Relaxed structures from a DFT study of the reaction Ge2H6(g) → GeH3* + GeH3* (dissociative adsorption; GeH3 goes to the Si atom and GeH3 to the Ge atom) at the two atoms of one dimer (bare Si and bare Ge) on otherwise H-covered Si0.5Ge0.5(001)-2×1, strained to the lattice of Si (−2.0%)

They can include metastable forms and reference structures, such as a clean host or a free molecule. Learned potentials proposed many of the starting structures, and made any amorphous part.

A slab (Ge58H52Si56), relaxed in r2SCAN+rVV10 with the first 64 atoms held:
166
Lattice="15.3748 0 0 0 15.3748 0 0 0 27.5" pbc="T T F"
H 1.922 0.803 6.033
H 5.766 0.766 6
H 9.609 0.803 6.033
H 13.453 0.766 6
H 1.922 3.04 6.033
H 9.609 3.04 6.033
H 5.766 3.078 6
H 13.453 3.078 6
H 1.922 4.647 6.033
H 5.766 4.647 6.033
H 9.609 4.61 6
H 13.453 4.61 6
H 1.922 6.884 6.033
H 5.766 6.884 6.033
H 9.609 6.921 6
H 13.453 6.921 6
H 1.922 8.453 6
H 5.766 8.453 6
H 9.609 8.453 6
H 13.453 8.491 6.033
H 13.453 10.728 6.033
H 1.922 10.765 6
H 5.766 10.765 6
H 9.609 10.765 6
H 1.922 12.335 6.033
H 5.766 12.335 6.033
H 9.609 12.297 6
H 13.453 12.335 6.033
H 1.922 14.571 6.033
H 5.766 14.571 6.033
H 9.609 14.609 6
H 13.453 14.571 6.033
Si 1.922 1.922 7.018
Ge 5.766 1.922 7.018
Si 9.609 1.922 7.018
Ge 13.453 1.922 7.018
Si 1.922 5.766 7.018
Si 5.766 5.766 7.018
Ge 9.609 5.766 7.018
Ge 13.453 5.766 7.018
Ge 1.922 9.609 7.018
Ge 5.766 9.609 7.018
Ge 9.609 9.609 7.018
Si 13.453 9.609 7.018
Si 1.922 13.453 7.018
Si 5.766 13.453 7.018
Ge 9.609 13.453 7.018
Si 13.453 13.453 7.018
Si 0 1.922 8.424
Ge 3.844 1.922 8.424
Si 7.687 1.922 8.424
Ge 11.531 1.922 8.424
Ge 0 5.766 8.424
Si 3.844 5.766 8.424
Ge 7.687 5.766 8.424
Ge 11.531 5.766 8.424
Ge 0 9.609 8.424
Si 3.844 9.609 8.424
Si 7.687 9.609 8.424
Si 11.531 9.609 8.424
Ge 0 13.453 8.424
Ge 3.844 13.453 8.424
Si 7.687 13.453 8.424
Si 11.531 13.453 8.424
Si 7.685 0.002 9.783
Si 15.343 0.028 9.809
Ge 7.658 3.818 9.834
Si 11.581 3.843 9.829
Ge 15.312 3.816 9.844
Si 3.864 3.869 9.788
Ge 3.842 7.69 9.814
Ge 7.69 7.714 9.842
Ge 11.557 7.718 9.845
Si 15.365 7.688 9.821
Ge 3.85 11.5 9.836
Si 7.692 11.529 9.78
Si 11.543 11.532 9.777
Si 15.355 11.528 9.822
Ge 3.844 0 9.869
Ge 11.563 15.344 9.858
Si 1.892 7.713 11.143
Si 1.887 11.507 11.143
Si 9.616 11.536 11.101
Si 9.576 15.36 11.147
Si 1.869 0.02 11.154
Ge 1.948 3.824 11.154
Ge 9.643 3.817 11.17
Si 9.621 7.723 11.186
Si 13.495 0 11.287
Ge 5.72 3.843 11.304
Si 13.418 3.824 11.308
Ge 5.761 7.698 11.319
Ge 13.501 7.703 11.315
Ge 5.81 11.527 11.285
Ge 13.442 11.531 11.273
Ge 5.809 15.369 11.3
Si 1.926 1.899 12.513
Si 9.604 1.875 12.499
Ge 1.912 5.798 12.519
Ge 9.67 5.794 12.543
Si 1.902 9.611 12.481
Si 9.646 9.645 12.474
Ge 1.9 13.448 12.486
Si 9.589 13.438 12.453
Si 13.445 1.907 12.677
Si 13.465 9.622 12.743
Si 13.487 13.475 12.691
Ge 5.727 1.918 12.792
Ge 13.462 5.739 12.78
Ge 5.761 5.772 12.792
Ge 5.762 9.617 12.802
Ge 5.784 13.442 12.795
Ge 11.452 13.456 13.945
Si 3.685 1.902 14.043
Ge 11.452 1.925 13.996
Ge 0.065 1.95 14
Ge 11.45 9.509 14.041
Si 0.095 9.609 13.978
Si 3.681 9.606 14.011
Si 7.849 9.66 13.992
Si 0.065 13.42 14.008
Si 3.717 13.443 14.028
Si 7.847 13.424 14.024
Ge 7.808 1.888 14.062
Si 0.109 5.779 14.059
Ge 3.73 5.802 14.125
Ge 7.806 5.775 14.116
Ge 11.46 5.863 14.176
Si 8.708 7.761 15.053
Si 0.639 11.511 15.233
Ge 3.084 3.807 15.342
Si 10.92 3.839 15.294
Si 0.651 3.868 15.289
Si 0.665 7.721 15.254
Si 3.067 7.756 15.304
Ge 3.08 11.526 15.281
Si 8.445 11.531 15.263
Ge 10.879 11.516 15.267
Ge 0.637 15.342 15.292
Si 8.41 15.312 15.288
Ge 3.124 15.35 15.311
Ge 10.841 15.358 15.302
Ge 8.491 3.812 15.378
Ge 11.069 7.749 15.77
H 7.764 8.082 16.527
H 0.096 7.761 16.634
H 0.074 11.493 16.615
H 7.856 11.504 16.636
H 11.479 3.729 16.675
H 0.074 3.833 16.665
H 3.594 7.826 16.701
H 3.64 11.502 16.711
H 11.444 11.579 16.696
H 7.844 15.289 16.669
H 11.442 15.323 16.715
H 0.057 15.357 16.715
H 3.686 15.352 16.74
H 3.648 3.763 16.772
H 7.902 3.779 16.801
H 6.135 6.281 17.015
Ge 7.124 7.202 17.715
H 9.839 5.43 17.917
H 6.391 8.294 18.49
Ge 8.948 6.174 18.892
H 9.719 7.271 19.607
H 8.339 5.212 19.905

A slab (Ge58H52Si56), relaxed in r2SCAN+rVV10 with the first 64 atoms held:
166
Lattice="15.3748 0 0 0 15.3748 0 0 0 27.5" pbc="T T F"
H 1.922 0.803 6.033
H 5.766 0.766 6
H 9.609 0.803 6.033
H 13.453 0.766 6
H 1.922 3.04 6.033
H 9.609 3.04 6.033
H 5.766 3.078 6
H 13.453 3.078 6
H 1.922 4.647 6.033
H 5.766 4.647 6.033
H 9.609 4.61 6
H 13.453 4.61 6
H 1.922 6.884 6.033
H 5.766 6.884 6.033
H 9.609 6.921 6
H 13.453 6.921 6
H 1.922 8.453 6
H 5.766 8.453 6
H 9.609 8.453 6
H 13.453 8.491 6.033
H 13.453 10.728 6.033
H 1.922 10.765 6
H 5.766 10.765 6
H 9.609 10.765 6
H 1.922 12.335 6.033
H 5.766 12.335 6.033
H 9.609 12.297 6
H 13.453 12.335 6.033
H 1.922 14.571 6.033
H 5.766 14.571 6.033
H 9.609 14.609 6
H 13.453 14.571 6.033
Si 1.922 1.922 7.018
Ge 5.766 1.922 7.018
Si 9.609 1.922 7.018
Ge 13.453 1.922 7.018
Si 1.922 5.766 7.018
Si 5.766 5.766 7.018
Ge 9.609 5.766 7.018
Ge 13.453 5.766 7.018
Ge 1.922 9.609 7.018
Ge 5.766 9.609 7.018
Ge 9.609 9.609 7.018
Si 13.453 9.609 7.018
Si 1.922 13.453 7.018
Si 5.766 13.453 7.018
Ge 9.609 13.453 7.018
Si 13.453 13.453 7.018
Si 0 1.922 8.424
Ge 3.844 1.922 8.424
Si 7.687 1.922 8.424
Ge 11.531 1.922 8.424
Ge 0 5.766 8.424
Si 3.844 5.766 8.424
Ge 7.687 5.766 8.424
Ge 11.531 5.766 8.424
Ge 0 9.609 8.424
Si 3.844 9.609 8.424
Si 7.687 9.609 8.424
Si 11.531 9.609 8.424
Ge 0 13.453 8.424
Ge 3.844 13.453 8.424
Si 7.687 13.453 8.424
Si 11.531 13.453 8.424
Si 7.683 0.002 9.783
Si 15.342 0.028 9.811
Ge 7.654 3.817 9.833
Si 11.58 3.842 9.827
Ge 15.319 3.813 9.84
Si 3.866 3.869 9.789
Ge 3.846 7.69 9.817
Ge 7.684 7.715 9.845
Ge 11.55 7.718 9.844
Si 15.371 7.688 9.819
Ge 3.853 11.499 9.838
Si 7.689 11.529 9.78
Si 11.539 11.531 9.778
Si 15.361 11.529 9.819
Ge 3.843 0 9.869
Ge 11.561 15.344 9.859
Si 1.894 7.713 11.145
Si 1.89 11.507 11.145
Si 9.61 11.535 11.103
Si 9.574 15.362 11.149
Si 1.869 0.02 11.155
Ge 1.951 3.824 11.156
Ge 9.64 3.813 11.165
Si 9.617 7.724 11.187
Si 13.492 0.001 11.289
Ge 5.72 3.848 11.309
Si 13.423 3.813 11.295
Ge 5.759 7.699 11.333
Ge 13.499 7.707 11.303
Ge 5.811 11.52 11.293
Ge 13.447 11.542 11.262
Ge 5.807 15.371 11.301
Si 1.926 1.898 12.514
Si 9.598 1.877 12.505
Ge 1.915 5.798 12.52
Ge 9.622 5.789 12.531
Si 1.907 9.611 12.484
Si 9.604 9.646 12.477
Ge 1.9 13.448 12.488
Si 9.585 13.438 12.453
Si 13.444 1.906 12.682
Ge 13.492 5.733 12.749
Si 13.491 9.632 12.721
Si 13.488 13.476 12.695
Ge 5.726 1.919 12.794
Ge 5.766 5.77 12.807
Ge 5.773 9.618 12.822
Ge 5.781 13.442 12.793
Ge 11.449 13.463 13.945
Ge 0.065 1.949 14.001
Si 3.683 1.903 14.046
Ge 11.447 1.921 14
Si 0.102 9.612 13.982
Si 3.682 9.604 14.018
Si 7.852 9.628 14.037
Ge 11.46 9.612 13.977
Si 0.066 13.42 14.011
Si 3.716 13.442 14.031
Si 7.843 13.429 14.021
Ge 7.804 1.895 14.071
Si 0.112 5.776 14.062
Ge 3.728 5.803 14.129
Ge 7.81 5.8 14.133
Ge 11.466 5.753 14.092
Si 0.64 11.514 15.238
Ge 3.082 3.807 15.347
Si 10.887 3.815 15.315
Si 0.65 3.865 15.293
Si 0.661 7.72 15.253
Si 3.061 7.755 15.31
Si 8.423 7.764 15.338
Ge 3.081 11.525 15.286
Si 8.416 11.537 15.269
Ge 10.85 11.545 15.288
Ge 0.637 15.342 15.295
Si 8.403 15.314 15.289
Ge 3.125 15.351 15.313
Ge 10.833 15.357 15.307
Ge 8.46 3.826 15.392
Ge 10.865 7.719 15.368
H 0.087 7.761 16.63
H 0.068 11.491 16.617
H 7.849 11.548 16.649
H 0.064 3.834 16.665
H 11.483 3.756 16.681
H 3.567 7.821 16.712
H 3.638 11.505 16.716
H 11.451 11.574 16.701
H 7.839 15.285 16.67
H 11.441 15.319 16.717
H 0.054 15.358 16.716
H 3.685 15.352 16.742
H 3.642 3.76 16.776
H 7.902 3.785 16.823
Ge 7.519 7.838 17.527
Ge 11.919 7.816 17.546
H 5.996 7.941 17.462
H 12.813 9.051 17.629
H 12.784 6.573 17.745
H 7.883 6.568 18.293
H 8.051 9.039 18.304
H 10.886 7.878 18.667

A slab (Ge58H52Si56), relaxed in r2SCAN+rVV10 with the first 64 atoms held:
166
Lattice="15.3748 0 0 0 15.3748 0 0 0 27.5" pbc="T T F"
H 1.922 0.803 6.033
H 5.766 0.766 6
H 9.609 0.803 6.033
H 13.453 0.766 6
H 1.922 3.04 6.033
H 9.609 3.04 6.033
H 5.766 3.078 6
H 13.453 3.078 6
H 1.922 4.647 6.033
H 5.766 4.647 6.033
H 9.609 4.61 6
H 13.453 4.61 6
H 1.922 6.884 6.033
H 5.766 6.884 6.033
H 9.609 6.921 6
H 13.453 6.921 6
H 1.922 8.453 6
H 5.766 8.453 6
H 9.609 8.453 6
H 13.453 8.491 6.033
H 13.453 10.728 6.033
H 1.922 10.765 6
H 5.766 10.765 6
H 9.609 10.765 6
H 1.922 12.335 6.033
H 5.766 12.335 6.033
H 9.609 12.297 6
H 13.453 12.335 6.033
H 1.922 14.571 6.033
H 5.766 14.571 6.033
H 9.609 14.609 6
H 13.453 14.571 6.033
Si 1.922 1.922 7.018
Ge 5.766 1.922 7.018
Si 9.609 1.922 7.018
Ge 13.453 1.922 7.018
Si 1.922 5.766 7.018
Si 5.766 5.766 7.018
Ge 9.609 5.766 7.018
Ge 13.453 5.766 7.018
Ge 1.922 9.609 7.018
Ge 5.766 9.609 7.018
Ge 9.609 9.609 7.018
Si 13.453 9.609 7.018
Si 1.922 13.453 7.018
Si 5.766 13.453 7.018
Ge 9.609 13.453 7.018
Si 13.453 13.453 7.018
Si 0 1.922 8.424
Ge 3.844 1.922 8.424
Si 7.687 1.922 8.424
Ge 11.531 1.922 8.424
Ge 0 5.766 8.424
Si 3.844 5.766 8.424
Ge 7.687 5.766 8.424
Ge 11.531 5.766 8.424
Ge 0 9.609 8.424
Si 3.844 9.609 8.424
Si 7.687 9.609 8.424
Si 11.531 9.609 8.424
Ge 0 13.453 8.424
Ge 3.844 13.453 8.424
Si 7.687 13.453 8.424
Si 11.531 13.453 8.424
Si 7.683 0.002 9.784
Si 15.342 0.029 9.811
Ge 7.656 3.817 9.834
Si 11.581 3.842 9.827
Ge 15.32 3.814 9.841
Si 3.867 3.869 9.788
Ge 3.846 7.69 9.817
Ge 7.684 7.714 9.845
Ge 11.55 7.719 9.844
Si 15.371 7.688 9.819
Ge 3.852 11.499 9.838
Si 7.688 11.53 9.779
Si 11.538 11.531 9.779
Si 15.36 11.529 9.819
Ge 3.843 0 9.869
Ge 11.561 15.344 9.859
Si 1.894 7.713 11.144
Si 1.889 11.507 11.144
Si 9.609 11.535 11.102
Si 9.574 15.362 11.149
Si 1.869 0.02 11.154
Ge 1.952 3.823 11.156
Ge 9.644 3.814 11.167
Si 9.617 7.724 11.188
Si 13.492 0.001 11.289
Ge 5.72 3.846 11.307
Si 13.423 3.813 11.297
Ge 5.759 7.699 11.332
Ge 13.498 7.706 11.303
Ge 5.81 11.521 11.291
Ge 13.446 11.542 11.262
Ge 5.807 15.371 11.301
Si 1.927 1.898 12.513
Si 9.598 1.878 12.505
Ge 1.918 5.797 12.519
Ge 9.632 5.79 12.534
Si 1.904 9.611 12.483
Si 9.598 9.647 12.476
Ge 1.9 13.448 12.488
Si 9.585 13.438 12.452
Si 13.445 1.907 12.683
Si 13.49 9.631 12.722
Si 13.488 13.476 12.695
Ge 5.726 1.919 12.793
Ge 13.493 5.734 12.752
Ge 5.767 5.768 12.803
Ge 5.771 9.62 12.819
Ge 5.781 13.442 12.792
Ge 11.449 13.464 13.945
Ge 0.066 1.95 14.001
Si 3.684 1.903 14.045
Ge 11.447 1.921 14
Si 0.1 9.611 13.984
Si 3.681 9.605 14.014
Si 7.846 9.628 14.038
Ge 11.454 9.613 13.972
Si 0.066 13.421 14.01
Si 3.716 13.442 14.03
Si 7.843 13.428 14.02
Ge 7.804 1.894 14.071
Si 0.117 5.776 14.061
Ge 3.732 5.802 14.128
Ge 7.811 5.795 14.124
Ge 11.473 5.753 14.105
Si 0.64 11.514 15.238
Ge 3.085 3.807 15.346
Si 10.886 3.811 15.32
Si 0.652 3.865 15.292
Si 0.667 7.719 15.253
Si 3.067 7.755 15.307
Si 8.412 7.758 15.331
Ge 3.081 11.525 15.285
Si 8.415 11.537 15.27
Ge 10.849 11.545 15.285
Ge 0.638 15.342 15.295
Si 8.403 15.312 15.289
Ge 3.125 15.351 15.313
Ge 10.833 15.358 15.307
Ge 8.458 3.826 15.391
Ge 10.852 7.726 15.367
H 0.099 7.753 16.632
H 0.07 11.493 16.617
H 11.479 3.743 16.687
H 0.066 3.835 16.664
H 3.574 7.826 16.708
H 3.638 11.504 16.715
H 7.85 11.554 16.65
H 11.454 11.567 16.697
H 7.838 15.283 16.67
H 11.44 15.319 16.717
H 0.055 15.358 16.716
H 3.685 15.352 16.742
H 3.645 3.76 16.775
H 7.897 3.791 16.821
H 6.017 7.486 17.483
Ge 7.516 7.771 17.527
H 13.095 8.734 17.505
Ge 11.788 7.95 17.585
H 12.068 6.582 18.2
H 7.736 9.114 18.218
H 8.186 6.685 18.367
H 10.82 8.705 18.492

A slab (Ge58H52Si56), relaxed in r2SCAN+rVV10 with the first 64 atoms held:
166
Lattice="15.3748 0 0 0 15.3748 0 0 0 27.5" pbc="T T F"
H 1.922 0.803 6.033
H 5.766 0.766 6
H 9.609 0.803 6.033
H 13.453 0.766 6
H 1.922 3.04 6.033
H 9.609 3.04 6.033
H 5.766 3.078 6
H 13.453 3.078 6
H 1.922 4.647 6.033
H 5.766 4.647 6.033
H 9.609 4.61 6
H 13.453 4.61 6
H 1.922 6.884 6.033
H 5.766 6.884 6.033
H 9.609 6.921 6
H 13.453 6.921 6
H 1.922 8.453 6
H 5.766 8.453 6
H 9.609 8.453 6
H 13.453 8.491 6.033
H 13.453 10.728 6.033
H 1.922 10.765 6
H 5.766 10.765 6
H 9.609 10.765 6
H 1.922 12.335 6.033
H 5.766 12.335 6.033
H 9.609 12.297 6
H 13.453 12.335 6.033
H 1.922 14.571 6.033
H 5.766 14.571 6.033
H 9.609 14.609 6
H 13.453 14.571 6.033
Si 1.922 1.922 7.018
Ge 5.766 1.922 7.018
Si 9.609 1.922 7.018
Ge 13.453 1.922 7.018
Si 1.922 5.766 7.018
Si 5.766 5.766 7.018
Ge 9.609 5.766 7.018
Ge 13.453 5.766 7.018
Ge 1.922 9.609 7.018
Ge 5.766 9.609 7.018
Ge 9.609 9.609 7.018
Si 13.453 9.609 7.018
Si 1.922 13.453 7.018
Si 5.766 13.453 7.018
Ge 9.609 13.453 7.018
Si 13.453 13.453 7.018
Si 0 1.922 8.424
Ge 3.844 1.922 8.424
Si 7.687 1.922 8.424
Ge 11.531 1.922 8.424
Ge 0 5.766 8.424
Si 3.844 5.766 8.424
Ge 7.687 5.766 8.424
Ge 11.531 5.766 8.424
Ge 0 9.609 8.424
Si 3.844 9.609 8.424
Si 7.687 9.609 8.424
Si 11.531 9.609 8.424
Ge 0 13.453 8.424
Ge 3.844 13.453 8.424
Si 7.687 13.453 8.424
Si 11.531 13.453 8.424
Si 7.684 0.002 9.784
Si 15.342 0.029 9.811
Ge 7.656 3.817 9.834
Si 11.582 3.842 9.826
Ge 15.32 3.814 9.841
Si 3.867 3.869 9.788
Ge 3.846 7.691 9.817
Ge 7.684 7.714 9.845
Ge 11.551 7.719 9.843
Si 15.371 7.688 9.819
Ge 3.852 11.499 9.838
Si 7.687 11.53 9.779
Si 11.538 11.531 9.779
Si 15.36 11.529 9.819
Ge 3.843 0 9.869
Ge 11.561 15.344 9.859
Si 1.895 7.713 11.145
Si 1.888 11.507 11.145
Si 9.608 11.535 11.103
Si 9.574 15.362 11.15
Si 1.869 0.02 11.154
Ge 1.952 3.824 11.156
Ge 9.644 3.812 11.165
Si 9.617 7.724 11.186
Si 13.492 0.001 11.289
Ge 5.72 3.846 11.307
Si 13.424 3.814 11.297
Ge 5.759 7.699 11.332
Ge 13.499 7.706 11.303
Ge 5.81 11.522 11.291
Ge 13.446 11.542 11.263
Ge 5.807 15.371 11.301
Si 1.927 1.898 12.514
Si 9.598 1.877 12.505
Ge 1.919 5.798 12.52
Ge 9.633 5.788 12.529
Si 1.904 9.611 12.484
Si 9.597 9.645 12.476
Ge 1.9 13.448 12.488
Si 9.585 13.438 12.453
Si 13.445 1.907 12.682
Si 13.49 9.63 12.723
Si 13.488 13.476 12.695
Ge 5.727 1.919 12.794
Ge 13.494 5.734 12.752
Ge 5.768 5.768 12.803
Ge 5.771 9.62 12.819
Ge 5.781 13.442 12.793
Ge 11.449 13.464 13.945
Ge 0.066 1.949 14.001
Si 3.684 1.903 14.045
Ge 11.448 1.922 14
Si 0.1 9.611 13.985
Si 3.681 9.605 14.015
Si 7.845 9.628 14.039
Ge 11.454 9.613 13.972
Si 0.066 13.42 14.01
Si 3.716 13.442 14.03
Si 7.843 13.428 14.021
Ge 7.805 1.894 14.072
Si 0.117 5.776 14.061
Ge 3.733 5.803 14.13
Ge 7.814 5.795 14.119
Ge 11.472 5.755 14.103
Si 0.639 11.514 15.239
Ge 3.085 3.807 15.346
Si 10.887 3.813 15.318
Si 0.652 3.864 15.293
Si 0.667 7.718 15.254
Si 3.067 7.756 15.309
Si 8.412 7.756 15.33
Ge 3.08 11.525 15.285
Si 8.415 11.536 15.27
Ge 10.849 11.545 15.286
Ge 0.638 15.342 15.295
Si 8.403 15.312 15.289
Ge 3.125 15.351 15.313
Ge 10.833 15.358 15.307
Ge 8.459 3.827 15.39
Ge 10.852 7.726 15.367
H 0.096 7.752 16.633
H 0.069 11.493 16.618
H 11.482 3.747 16.685
H 0.067 3.835 16.665
H 3.575 7.827 16.71
H 3.638 11.505 16.715
H 7.851 11.553 16.651
H 11.455 11.565 16.698
H 7.839 15.283 16.67
H 11.441 15.319 16.717
H 0.055 15.358 16.716
H 3.684 15.352 16.742
H 3.645 3.76 16.776
H 7.896 3.797 16.819
H 6.015 7.312 17.446
Ge 7.483 7.733 17.512
H 13.092 8.77 17.493
Ge 11.82 7.93 17.574
H 12.168 6.557 18.144
H 7.568 9.102 18.183
H 8.23 6.725 18.381
H 10.839 8.62 18.517
